Relaxed surfaces of NbSiSb (P4/nmm)

Miller indices refer to the conventional cell with roughly a = 3.6 Å, c = 8.2 Å. A slab's termination, or an adsorbate's site, needn't be the most stable one. Unless it was free, the lattice is the bulk crystal's, which may come from another functional.

A (001) slab (2 Nb, 2 Sb and 2 Si atoms), relaxed in RPBE:
6
Lattice="3.6856 0 0 0 3.6856 0 0 0 21.1299" pbc="T T F"
Sb 2.764 2.764 7.318
Nb 0.921 0.921 8.608
Si 2.764 0.921 10.565
Si 0.921 2.764 10.565
Nb 2.764 2.764 12.522
Sb 0.921 0.921 13.812

A (001) slab with H added as an adsorbate (1 H, 4 Nb, 4 Sb and 4 Si atoms), relaxed in RPBE with the first 8 atoms held:
13
Lattice="3.6856 3.6856 0 -3.6856 3.6856 0 0 0 21.1299" pbc="T T F"
Sb -0.921 2.764 6.068
Sb 2.764 2.764 6.068
Nb 0.921 0.921 7.358
Nb 0.921 4.607 7.358
Si -0.921 0.921 9.315
Si -2.764 2.764 9.315
Si 0.921 2.764 9.315
Si -0.921 4.607 9.315
Nb -0.924 2.762 11.278
Nb 2.766 2.766 11.278
Sb 0.923 0.923 12.5
Sb 0.922 4.608 12.702
H 0.92 0.92 14.22

A (001) slab with H added as an adsorbate (1 H, 4 Nb, 4 Sb and 4 Si atoms), relaxed in RPBE with the first 8 atoms held:
13
Lattice="3.6856 3.6856 0 -3.6856 3.6856 0 0 0 21.1299" pbc="T T F"
Sb -0.921 2.764 6.068
Sb 2.764 2.764 6.068
Nb 0.921 0.921 7.358
Nb 0.921 4.607 7.358
Si -0.921 0.921 9.315
Si -2.764 2.764 9.315
Si 0.921 2.764 9.315
Si -0.921 4.607 9.315
Nb -0.924 2.764 11.222
Nb -0.918 6.45 11.347
Sb -2.762 4.607 12.603
Sb 0.923 4.607 12.603
H -0.934 2.764 13.052

A (001) slab with CO added as an adsorbate (1 C, 4 Nb, 1 O, 4 Sb and 4 Si atoms), relaxed in RPBE with the first 8 atoms held:
14
Lattice="3.6856 3.6856 0 -3.6856 3.6856 0 0 0 21.1299" pbc="T T F"
Sb -0.921 2.764 6.068
Sb 2.764 2.764 6.068
Nb 0.921 0.921 7.358
Nb 0.921 4.607 7.358
Si -0.921 0.921 9.315
Si -2.764 2.764 9.315
Si 0.921 2.764 9.315
Si -0.921 4.607 9.315
Nb -0.922 2.764 11.305
Nb 2.764 2.764 11.307
Sb 0.921 0.921 12.55
Sb 0.921 4.606 12.549
C -0.924 2.765 13.497
O -0.923 2.765 14.664
